Relaxed structures from a DFT study of Al in place of Hf paired with a vacancy of O at the head-to-tail 90° domain wall on (011) in polar orthorhombic (Pca21) Hf0.5Zr0.5O2

They can include metastable forms and reference structures, such as a clean host or a free molecule. Learned potentials proposed many of the starting structures, and made any amorphous part.

The defect with the wall at one place (AlHf43O175Zr44, charge +1), relaxed in r2SCAN+rVV10:
263
Lattice="7.1427 5.2514 0 0 10.5027 0 3.5713 -0.0123 39.4817" pbc="T T T"
O 1.482 3.406 0.293
O 1.481 8.657 0.293
O 4.947 3.733 0.769
O 1.535 6.104 0.782
O 4.949 8.984 0.77
O 1.536 11.356 0.783
Zr 3.226 2.505 0.922
Zr 3.227 7.758 0.92
Zr 6.767 7.95 0.859
Zr 6.766 13.201 0.858
O 5.09 6.361 0.983
O 5.089 11.612 0.982
O 6.845 9.698 2.177
O 6.845 14.949 2.177
O 3.006 4.114 2.487
O 3.006 9.366 2.487
Hf 4.898 5.066 2.617
O 7.186 7.095 2.634
Hf 4.898 10.317 2.617
O 7.185 12.346 2.634
O 3.21 6.707 2.727
O 3.21 11.958 2.728
Hf 1.368 5.42 2.758
Hf 1.368 10.671 2.758
O 4.993 8.591 3.878
O 4.993 13.843 3.878
Zr 3.043 2.777 4.416
O 1.198 3.819 4.353
O 5.418 5.96 4.362
Zr 3.043 8.028 4.415
O 1.198 9.071 4.353
O 5.418 11.211 4.362
O 1.455 1.19 4.615
O 1.454 6.442 4.615
Zr 6.698 7.718 4.562
Zr 6.698 12.97 4.562
O 3.21 4.526 5.689
O 3.21 9.778 5.689
O 3.695 7.163 6.144
O 6.511 9.306 6.142
O 3.695 12.415 6.144
O 6.51 14.557 6.142
Hf 1.231 5.08 6.205
Hf 1.231 10.332 6.205
Hf 4.906 5.411 6.336
Hf 4.906 10.662 6.336
O 6.775 6.653 6.403
O 6.775 11.904 6.403
O 1.4 3.339 7.443
O 1.399 8.59 7.443
O 4.722 3.839 7.938
O 1.871 5.948 7.927
O 4.723 9.09 7.938
O 1.87 11.2 7.927
Zr 6.566 8.03 8.007
Zr 6.566 13.281 8.007
Zr 3.101 2.467 8.117
Zr 3.101 7.719 8.117
O 4.98 6.451 8.203
O 4.98 11.702 8.203
O 6.748 4.513 9.314
O 6.749 9.764 9.312
O 2.922 4.051 9.719
O 7.249 7.152 9.72
O 2.922 9.302 9.72
O 7.249 12.403 9.72
Hf 4.758 5.094 9.785
Hf 4.759 10.345 9.786
Hf 1.323 5.401 9.914
Hf 1.323 10.652 9.914
O 3.161 6.664 9.976
O 3.161 11.915 9.976
O 4.926 3.375 11.072
O 4.927 8.625 11.072
O 1.2 3.816 11.528
O 5.339 5.998 11.502
O 1.202 9.068 11.528
O 5.34 11.249 11.501
Zr 2.987 2.739 11.602
Zr 2.987 7.991 11.602
Zr 6.659 7.754 11.678
Zr 6.659 13.007 11.676
O 1.385 1.162 11.784
O 1.385 6.413 11.783
O 3.17 4.412 13.116
O 3.171 9.663 13.117
O 6.527 4.094 13.218
O 6.527 9.343 13.221
O 3.566 1.816 13.329
O 3.564 7.067 13.33
Hf 8.307 10.352 13.399
Hf 8.308 15.604 13.401
Hf 4.906 5.384 13.489
O 6.655 6.711 13.495
Hf 4.907 10.635 13.492
O 6.652 11.963 13.49
O 1.367 3.417 14.714
O 1.368 8.669 14.711
Zr 3.22 2.686 15.223
O 5.038 3.721 15.175
O 8.483 6.111 15.164
Zr 3.223 7.945 15.222
O 5.034 8.978 15.177
O 8.462 11.358 15.163
Zr 6.758 7.77 15.277
Zr 6.764 13.011 15.278
O 4.899 6.35 15.352
O 4.899 11.598 15.353
O 3.142 4.435 16.585
O 3.142 9.685 16.602
O 6.974 4.118 16.886
O 6.967 9.379 16.885
O 2.821 1.836 17.021
Hf 5.09 5.062 16.971
O 2.795 7.097 17.012
Hf 5.082 10.329 16.996
Hf 8.615 5.423 17.124
O 6.775 6.723 17.097
Hf 8.616 10.671 17.122
O 6.763 11.973 17.102
O 4.988 3.368 18.31
O 4.989 8.616 18.297
O 4.566 5.987 18.714
O 8.769 9.07 18.748
Zr 6.936 8.031 18.784
O 4.578 11.23 18.759
Zr 6.93 13.267 18.791
O 8.765 14.318 18.76
Zr 3.274 2.472 18.934
Zr 3.269 7.743 18.918
O 8.521 6.43 18.991
O 8.508 11.681 18.988
O 6.77 4.516 20.095
O 6.761 9.774 20.117
O 3.442 4.064 20.533
O 6.298 7.165 20.519
O 3.449 9.314 20.548
O 6.294 12.4 20.548
Hf 8.731 5.08 20.589
Hf 5.058 5.418 20.625
Hf 8.735 10.335 20.586
Hf 5.056 10.656 20.713
O 3.179 1.405 20.784
O 3.182 6.674 20.756
O 8.538 8.58 21.823
O 8.577 13.837 21.859
O 5.243 3.813 22.299
O 8.079 5.959 22.339
Zr 3.348 2.761 22.389
Zr 3.383 8.002 22.396
O 5.208 9.058 22.362
O 8.159 11.22 22.355
O 4.987 6.425 22.493
Zr 6.839 7.707 22.508
Zr 6.878 12.915 22.505
O 4.971 11.662 22.601
O 3.195 4.525 23.628
O 3.176 9.713 23.777
O 7.053 4.004 24.039
Hf 5.228 4.996 23.956
O 2.692 1.907 24.108
O 7.053 9.272 24.122
O 2.916 7.042 24.201
Hf 5.199 10.31 24.194
Hf 8.614 5.438 24.304
Hf 8.633 10.671 24.348
O 6.649 6.584 24.427
O 6.777 11.901 24.388
O 4.942 3.504 25.385
O 4.996 8.529 25.473
O 8.884 9.139 25.912
O 4.557 11.259 25.87
O 8.684 14.411 25.925
Zr 6.862 13.346 26.027
Zr 3.302 2.488 26.119
O 8.574 6.489 26.148
Zr 3.163 7.917 26.094
Zr 6.976 8.034 26.056
O 8.555 11.772 26.189
O 6.809 9.81 27.219
O 6.609 4.594 27.282
O 3.645 4.16 27.704
O 3.496 6.648 27.68
O 6.309 7.077 27.669
O 3.416 9.398 27.656
Hf 8.879 10.362 27.738
O 6.244 12.423 27.686
Hf 8.656 5.149 27.774
O 3.224 1.452 27.936
Hf 5.075 10.664 27.878
Al 5.128 5.315 28.15
O 8.612 8.584 28.884
O 8.578 13.806 28.855
O 5.255 9.053 29.416
O 8.254 11.258 29.424
O 5.308 3.834 29.516
O 8.126 5.955 29.498
Zr 3.416 7.996 29.491
Zr 3.454 2.806 29.555
Zr 6.884 7.699 29.625
O 5.013 6.381 29.692
O 5.037 11.682 29.726
Zr 6.894 12.969 29.672
O 3.233 9.766 30.731
O 3.245 4.539 30.786
O 7.127 4.037 31.239
O 9.898 7.158 31.241
O 7.096 9.301 31.187
O 9.906 12.428 31.228
Hf 5.254 5.086 31.335
Hf 5.22 10.314 31.313
Hf 8.693 10.667 31.448
Hf 8.704 5.412 31.473
O 6.815 6.65 31.506
O 6.84 11.89 31.494
O 5.061 3.323 32.518
O 5.052 8.578 32.511
O 4.564 5.945 33.031
O 8.872 9.098 33.017
O 4.564 11.19 33.01
O 8.888 14.351 33.033
Zr 7.029 8.033 33.111
Zr 7.038 13.28 33.118
Zr 3.353 2.473 33.231
Zr 3.354 7.717 33.235
O 8.616 6.463 33.311
O 8.626 11.712 33.298
O 6.839 4.526 34.376
O 6.835 9.781 34.37
O 3.524 4.049 34.801
O 6.329 7.159 34.807
O 3.53 9.298 34.808
O 6.329 12.406 34.808
Hf 8.831 5.093 34.9
Hf 8.826 10.345 34.894
Hf 5.121 5.4 35.028
Hf 5.122 10.651 35.026
O 3.292 1.406 35.074
O 3.284 6.656 35.084
O 8.651 8.613 36.133
O 8.652 13.864 36.136
O 5.237 3.816 36.605
O 8.236 5.997 36.596
O 5.242 9.07 36.607
O 8.229 11.244 36.593
Zr 3.447 2.74 36.714
Zr 3.45 7.993 36.716
Zr 6.922 7.753 36.79
Zr 6.92 13.004 36.789
O 5.06 6.42 36.885
O 5.056 11.67 36.884
O 10.4 9.677 38.173
O 10.401 14.928 38.175
O 7.05 4.103 38.281
O 7.051 9.352 38.285
O 9.997 7.071 38.428
O 9.997 12.322 38.427
Hf 5.267 5.096 38.505
Hf 5.268 10.348 38.505
Hf 8.664 5.383 38.609
O 6.927 6.71 38.596
Hf 8.664 10.634 38.607
O 6.926 11.962 38.595

The defect with the wall at one place (AlHf43O175Zr44, charge +1), relaxed in r2SCAN+rVV10:
263
Lattice="7.1427 5.2514 0 0 10.5027 0 3.5713 -0.0123 39.4817" pbc="T T T"
O 1.456 3.427 0.339
O 1.457 8.678 0.341
O 4.932 3.726 0.801
O 1.476 6.121 0.788
Zr 6.747 7.949 0.849
O 4.936 8.983 0.803
O 1.497 11.369 0.787
Zr 6.749 13.193 0.85
Zr 3.205 2.518 0.901
Zr 3.211 7.78 0.901
O 5.068 6.356 0.977
O 5.068 11.604 0.978
O 6.826 9.689 2.229
O 6.826 14.942 2.213
O 2.994 4.127 2.511
O 3.001 9.388 2.51
Hf 4.88 5.069 2.597
O 7.168 7.101 2.639
Hf 4.887 10.336 2.621
O 7.142 12.343 2.648
Hf 1.352 5.43 2.748
O 3.19 6.732 2.72
Hf 1.352 10.678 2.747
O 3.202 11.983 2.724
O 4.978 8.623 3.923
O 4.979 13.877 3.936
O 5.398 5.994 4.341
Zr 3.038 2.77 4.416
O 1.203 3.821 4.385
Zr 3.031 8.037 4.41
O 1.199 9.075 4.374
O 5.386 11.236 4.385
Zr 6.698 7.749 4.545
O 1.458 1.184 4.613
O 1.445 6.436 4.616
Zr 6.693 12.981 4.56
O 3.197 4.523 5.721
O 3.205 9.78 5.742
O 3.668 7.171 6.145
Hf 1.236 5.085 6.214
O 6.518 9.321 6.174
Hf 1.232 10.341 6.211
O 3.672 12.406 6.174
O 6.525 14.573 6.159
Hf 4.909 5.425 6.251
Hf 4.91 10.663 6.338
O 6.785 6.68 6.382
O 6.787 11.914 6.409
O 1.429 8.586 7.449
O 1.389 3.34 7.485
O 4.724 3.819 7.925
O 1.886 5.965 7.964
Zr 6.583 8.009 8.021
O 4.758 9.065 7.988
O 1.809 11.224 7.98
Zr 6.619 13.27 8.014
Zr 3.088 2.418 8.13
O 4.979 6.432 8.12
Zr 3.128 7.712 8.134
O 4.995 11.668 8.227
O 6.771 4.532 9.254
O 6.79 9.721 9.402
Hf 4.738 5.001 9.582
O 2.913 4.009 9.665
O 2.914 9.278 9.749
O 7.274 12.416 9.734
O 7.055 7.05 9.825
Hf 4.768 10.316 9.819
Hf 1.353 5.444 9.93
Hf 1.333 10.675 9.973
O 3.189 11.907 10.014
O 3.316 6.589 10.053
O 5.024 3.509 11.011
O 4.972 8.532 11.097
O 1.082 9.145 11.538
O 5.41 11.263 11.496
O 1.281 3.914 11.552
Zr 3.104 2.847 11.652
Zr 6.803 7.92 11.719
Zr 2.991 8.04 11.68
Zr 6.664 12.996 11.746
O 1.411 1.275 11.816
O 1.392 6.495 11.774
O 3.157 9.816 12.844
O 3.357 4.6 12.909
O 3.724 1.926 13.312
O 6.322 4.163 13.331
O 6.468 6.649 13.304
O 3.657 7.084 13.295
O 6.55 9.401 13.283
Hf 1.31 5.154 13.399
Hf 8.229 15.618 13.364
Hf 4.892 10.667 13.504
O 6.743 11.958 13.562
Al 4.84 5.32 13.774
O 1.389 3.306 14.479
O 1.355 8.587 14.51
O 4.712 9.058 15.042
O 1.713 0.758 15.05
O 4.659 3.836 15.143
O 1.841 5.959 15.124
Zr 6.551 7.999 15.117
Zr 3.083 7.703 15.249
Zr 6.513 13.312 15.181
Zr 3.073 2.471 15.298
O 4.955 6.384 15.317
O 4.93 11.686 15.352
O 6.723 4.543 16.412
O 6.735 9.77 16.357
O 2.871 9.306 16.814
O 2.84 4.041 16.865
O 7.205 7.181 16.854
Hf 4.748 10.318 16.938
O 7.212 12.414 16.867
Hf 4.714 5.089 16.96
O 3.128 1.392 17.12
Hf 8.416 5.42 17.074
O 3.152 6.654 17.131
Hf 8.406 10.667 17.099
O 4.906 3.327 18.144
O 4.916 8.582 18.136
O 5.403 11.194 18.636
O 8.238 14.353 18.643
Zr 2.929 2.781 18.744
O 5.404 5.949 18.657
Zr 2.939 8.037 18.736
O 8.222 9.104 18.659
O 8.484 6.464 18.924
Zr 6.612 7.721 18.861
O 8.494 11.718 18.937
Zr 6.614 12.979 18.857
O 3.128 4.53 20.003
O 3.132 9.785 19.996
O 3.638 1.907 20.434
O 6.443 4.053 20.427
O 3.639 7.163 20.433
O 6.437 9.302 20.434
Hf 8.283 5.097 20.52
Hf 8.279 10.348 20.526
Hf 4.846 5.404 20.654
O 6.683 6.66 20.71
Hf 4.845 10.655 20.652
O 6.674 11.913 20.7
O 8.457 8.616 21.762
O 8.459 13.868 21.759
O 4.731 3.82 22.231
O 8.881 5.996 22.219
O 4.726 9.074 22.233
O 8.873 11.252 22.221
Zr 6.517 7.997 22.342
Zr 6.52 13.247 22.34
Zr 3.046 2.506 22.415
Zr 3.045 7.758 22.416
O 4.907 6.424 22.511
O 4.91 11.675 22.51
O 6.71 4.43 23.799
O 6.709 9.682 23.801
O 2.917 4.108 23.907
O 2.916 9.357 23.91
Hf 4.7 5.1 24.131
O 7.113 7.075 24.054
Hf 4.699 10.352 24.131
O 7.112 12.327 24.054
O 3.04 1.464 24.221
Hf 8.446 5.387 24.234
O 3.039 6.715 24.221
Hf 8.446 10.639 24.235
O 4.914 3.398 25.401
O 4.915 8.649 25.401
O 4.859 6.096 25.89
O 8.591 8.977 25.876
O 4.858 11.347 25.891
O 8.59 14.229 25.878
Zr 3.169 2.497 26.03
Zr 3.169 7.75 26.029
Zr 6.773 7.943 25.966
Zr 6.772 13.194 25.966
O 8.449 6.354 26.09
O 8.448 11.605 26.091
O 6.693 4.439 27.285
O 6.694 9.691 27.284
O 3.39 4.107 27.595
O 3.39 9.358 27.595
Hf 8.64 5.059 27.726
O 6.353 7.088 27.741
Hf 8.641 10.31 27.726
O 6.352 12.339 27.742
O 3.185 1.448 27.837
O 3.185 6.7 27.836
Hf 5.028 5.413 27.866
Hf 5.028 10.664 27.866
O 8.545 8.584 28.986
O 8.545 13.836 28.986
Zr 3.353 2.77 29.524
O 5.198 3.813 29.461
O 8.12 5.953 29.47
Zr 3.353 8.021 29.524
O 5.198 9.064 29.461
O 8.12 11.204 29.47
O 4.941 6.435 29.723
Zr 6.84 7.712 29.67
O 4.941 11.686 29.723
Zr 6.84 12.963 29.67
O 3.186 4.52 30.796
O 3.186 9.771 30.796
O 7.028 4.048 31.25
O 7.028 9.299 31.249
Hf 5.164 5.074 31.313
O 9.843 7.157 31.252
Hf 5.164 10.325 31.313
O 9.843 12.408 31.252
Hf 8.632 5.405 31.444
Hf 8.632 10.656 31.444
O 6.763 6.646 31.511
O 6.763 11.897 31.511
O 4.996 3.332 32.55
O 4.996 8.584 32.55
O 4.525 5.942 33.036
O 8.816 9.084 33.045
O 4.524 11.193 33.035
O 8.816 14.336 33.046
Zr 6.972 8.024 33.115
Zr 6.972 13.275 33.115
Zr 3.294 2.461 33.225
Zr 3.294 7.712 33.225
O 8.558 6.444 33.311
O 8.558 11.696 33.311
O 6.789 4.508 34.42
O 6.789 9.759 34.418
O 3.473 4.045 34.828
O 6.289 7.146 34.829
O 3.474 9.296 34.828
O 6.288 12.398 34.828
Hf 8.78 5.087 34.893
Hf 8.779 10.339 34.894
Hf 5.073 5.395 35.022
Hf 5.073 10.646 35.022
O 3.233 1.406 35.085
O 3.234 6.657 35.085
O 8.611 8.619 36.18
O 8.612 13.871 36.179
O 5.196 3.812 36.635
O 8.196 5.991 36.61
O 5.197 9.063 36.635
O 8.195 11.242 36.609
Zr 3.409 2.735 36.71
Zr 3.409 7.986 36.709
Zr 6.879 7.747 36.786
Zr 6.88 13 36.784
O 5.01 6.408 36.891
O 5.01 11.66 36.891
O 10.368 9.658 38.221
O 10.369 14.91 38.221
O 7.011 4.086 38.329
O 7.012 9.335 38.332
O 9.972 7.062 38.436
O 9.97 12.315 38.435
Hf 5.231 5.097 38.508
Hf 5.232 10.347 38.507
Hf 8.633 5.377 38.596
O 6.882 6.703 38.603
Hf 8.632 10.629 38.599
O 6.884 11.955 38.599

The defect with the wall at one place (AlHf43O175Zr44, charge +1), relaxed in r2SCAN+rVV10:
263
Lattice="7.1427 5.2514 0 0 10.5027 0 3.5713 -0.0123 39.4817" pbc="T T T"
O 1.461 3.413 0.311
O 1.461 8.664 0.311
O 4.933 3.73 0.783
O 1.505 6.109 0.784
O 4.933 8.981 0.783
O 1.505 11.36 0.784
Zr 3.21 2.512 0.911
Zr 3.21 7.764 0.911
Zr 6.749 7.946 0.854
Zr 6.749 13.197 0.854
O 5.072 6.356 0.98
O 5.072 11.607 0.98
O 6.829 9.692 2.193
O 6.829 14.944 2.193
O 2.994 4.12 2.499
O 2.994 9.372 2.498
Hf 4.886 5.069 2.616
O 7.162 7.092 2.638
Hf 4.886 10.32 2.615
O 7.163 12.344 2.638
O 3.195 6.716 2.724
O 3.195 11.968 2.724
Hf 1.353 5.422 2.752
Hf 1.353 10.673 2.752
O 4.98 8.597 3.892
O 4.98 13.849 3.893
Zr 3.032 2.777 4.411
O 1.189 3.819 4.364
O 5.401 5.963 4.368
Zr 3.032 8.028 4.411
O 1.19 9.07 4.363
O 5.402 11.215 4.367
O 1.447 1.187 4.614
O 1.448 6.439 4.615
Zr 6.686 7.72 4.558
Zr 6.688 12.973 4.559
O 3.201 4.526 5.701
O 3.202 9.778 5.698
Hf 1.223 5.079 6.202
O 3.688 7.165 6.151
O 6.502 9.306 6.151
Hf 1.226 10.332 6.204
O 3.686 12.417 6.151
O 6.504 14.559 6.151
Hf 4.899 5.413 6.334
Hf 4.899 10.667 6.329
O 6.774 6.656 6.404
O 6.773 11.908 6.404
O 1.398 3.336 7.448
O 1.4 8.588 7.444
O 1.873 5.946 7.934
O 1.873 11.198 7.937
O 4.715 3.842 7.952
Zr 6.563 8.034 8.003
O 4.71 9.092 7.95
Zr 6.565 13.287 8.005
Zr 3.1 2.464 8.115
Zr 3.097 7.709 8.113
O 4.982 6.45 8.206
O 4.982 11.703 8.203
O 6.756 4.537 9.28
O 6.752 9.789 9.273
O 2.912 4.048 9.734
O 7.256 7.168 9.732
O 2.905 9.291 9.737
O 7.271 12.426 9.729
Hf 4.765 5.086 9.785
Hf 4.756 10.332 9.765
Hf 1.316 5.412 9.906
Hf 1.318 10.666 9.912
O 3.184 6.655 9.988
O 3.181 11.906 9.988
O 4.954 3.345 11.036
O 4.952 8.606 11.05
O 1.133 3.84 11.524
O 5.423 5.954 11.518
O 1.13 9.099 11.543
O 5.426 11.215 11.486
Zr 2.97 2.778 11.584
Zr 2.97 8.022 11.582
Zr 6.659 7.711 11.69
Zr 6.663 12.984 11.69
O 1.394 1.19 11.79
O 1.395 6.443 11.787
O 3.17 4.52 12.899
O 3.154 9.766 12.892
O 3.648 1.91 13.308
O 6.471 4.049 13.326
O 3.661 7.139 13.307
O 6.491 9.295 13.308
Hf 8.32 10.33 13.362
Hf 4.884 10.653 13.407
Hf 8.322 15.589 13.384
Hf 4.886 5.391 13.491
O 6.722 11.916 13.546
O 6.743 6.645 13.561
O 1.397 3.335 14.618
O 1.325 8.59 14.623
O 1.806 0.736 15.147
O 1.712 5.982 15.116
O 4.739 9.023 15.07
O 4.766 3.777 15.172
Zr 6.596 7.966 15.173
Zr 6.558 13.207 15.197
Zr 3.099 2.449 15.297
Zr 3.045 7.678 15.251
O 4.925 11.639 15.283
O 4.955 6.369 15.382
O 6.717 9.685 16.538
O 2.874 9.263 16.686
Hf 4.677 10.214 16.745
O 6.759 4.399 16.777
O 2.901 4.013 16.881
O 7.178 7.101 16.901
Hf 4.722 5.052 17.008
O 6.995 12.277 16.981
Hf 8.479 5.413 17.142
O 3.085 6.648 17.095
Hf 8.415 10.661 17.111
O 3.295 1.301 17.271
O 4.888 8.811 18.244
O 4.909 3.337 18.366
O 5.014 6.188 18.686
O 8.381 9.099 18.72
O 8.707 14.367 18.771
Zr 2.983 2.716 18.883
Zr 3.191 7.803 18.863
Zr 6.652 7.922 18.857
O 8.506 11.713 18.927
Zr 6.859 13.339 18.87
O 8.402 6.465 18.952
O 6.741 4.522 20.17
O 6.465 9.765 20.17
O 3.243 4.287 20.347
O 3.211 1.568 20.544
O 3.52 9.527 20.516
O 6.407 12.297 20.473
Hf 8.755 5.167 20.596
O 3.303 6.848 20.635
O 6.326 7.116 20.633
Hf 8.396 10.4 20.563
Hf 4.997 5.425 20.709
Al 5.036 10.368 21.075
O 8.476 8.636 21.768
O 8.554 13.874 21.764
O 5.113 3.76 22.216
Zr 3.269 2.747 22.323
O 8.222 6.041 22.321
O 8.157 11.28 22.324
Zr 3.314 8.024 22.398
O 5.184 9.012 22.377
Zr 6.795 12.969 22.428
O 4.957 11.57 22.45
O 4.941 6.392 22.568
Zr 6.825 7.7 22.566
O 3.148 4.515 23.607
O 3.167 9.779 23.645
O 7.005 4.059 24.01
O 2.733 1.904 24.084
O 2.698 7.156 24.11
O 7.029 9.314 24.085
Hf 5.119 5.051 24.164
Hf 5.149 10.343 24.183
Hf 8.617 5.406 24.312
Hf 8.62 10.671 24.309
O 6.725 11.919 24.311
O 6.756 6.636 24.368
O 4.973 3.319 25.36
O 4.983 8.579 25.373
O 4.488 5.937 25.867
O 8.817 9.098 25.882
O 4.499 11.199 25.889
Zr 6.946 13.284 25.947
O 8.8 14.344 25.868
Zr 6.957 8.044 25.979
Zr 3.277 2.46 26.091
O 8.56 6.461 26.15
Zr 3.281 7.716 26.086
O 8.53 11.71 26.151
O 6.759 4.555 27.162
O 6.763 9.806 27.183
O 3.479 4.038 27.663
Hf 8.751 5.079 27.742
O 6.249 7.171 27.665
O 3.473 9.293 27.659
Hf 8.758 10.334 27.744
O 6.249 12.43 27.658
O 3.199 1.391 27.945
Hf 5.062 5.412 27.871
O 3.202 6.644 27.933
Hf 5.06 10.669 27.879
O 8.559 8.574 28.926
O 8.559 13.826 28.926
O 8.071 5.939 29.446
O 8.077 11.195 29.448
Zr 3.409 2.788 29.541
O 5.268 3.855 29.452
Zr 3.407 8.038 29.539
O 5.264 9.104 29.454
O 4.99 6.462 29.732
Zr 6.865 7.711 29.659
O 4.995 11.715 29.735
Zr 6.866 12.963 29.655
O 3.208 4.553 30.754
O 3.208 9.804 30.753
O 7.065 4.038 31.24
O 9.833 7.174 31.238
O 7.065 9.29 31.24
O 9.835 12.427 31.238
Hf 5.205 5.085 31.314
Hf 5.205 10.336 31.316
Hf 8.65 5.413 31.445
Hf 8.65 10.666 31.445
O 6.792 6.644 31.514
O 6.792 11.895 31.514
O 5.009 3.329 32.512
O 5.01 8.581 32.514
O 4.53 5.944 33.022
O 8.845 9.1 33.03
O 4.53 11.195 33.022
O 8.845 14.352 33.03
Zr 6.997 8.032 33.113
Zr 6.997 13.283 33.112
Zr 3.313 2.466 33.228
Zr 3.314 7.717 33.228
O 8.581 6.458 33.309
O 8.581 11.71 33.309
O 6.803 4.523 34.387
O 6.803 9.774 34.387
O 3.495 4.045 34.812
O 6.293 7.157 34.814
O 3.494 9.296 34.812
O 6.293 12.408 34.814
Hf 8.797 5.092 34.892
Hf 8.798 10.343 34.892
Hf 5.089 5.401 35.023
Hf 5.088 10.652 35.023
O 3.253 1.405 35.081
O 3.253 6.656 35.082
O 8.623 8.614 36.148
O 8.623 13.866 36.148
O 5.211 3.817 36.617
O 8.202 5.991 36.598
O 5.211 9.069 36.617
O 8.202 11.242 36.598
Zr 3.422 2.74 36.711
Zr 3.422 7.991 36.711
Zr 6.893 7.75 36.786
Zr 6.893 13.002 36.785
O 5.027 6.417 36.887
O 5.026 11.668 36.887
O 10.377 9.67 38.191
O 10.377 14.922 38.191
O 7.024 4.092 38.303
O 7.024 9.344 38.303
O 9.972 7.069 38.429
O 9.972 12.321 38.429
Hf 5.243 5.095 38.504
Hf 5.243 10.347 38.504
Hf 8.64 5.38 38.602
O 6.898 6.706 38.597
Hf 8.64 10.632 38.602
O 6.898 11.957 38.597
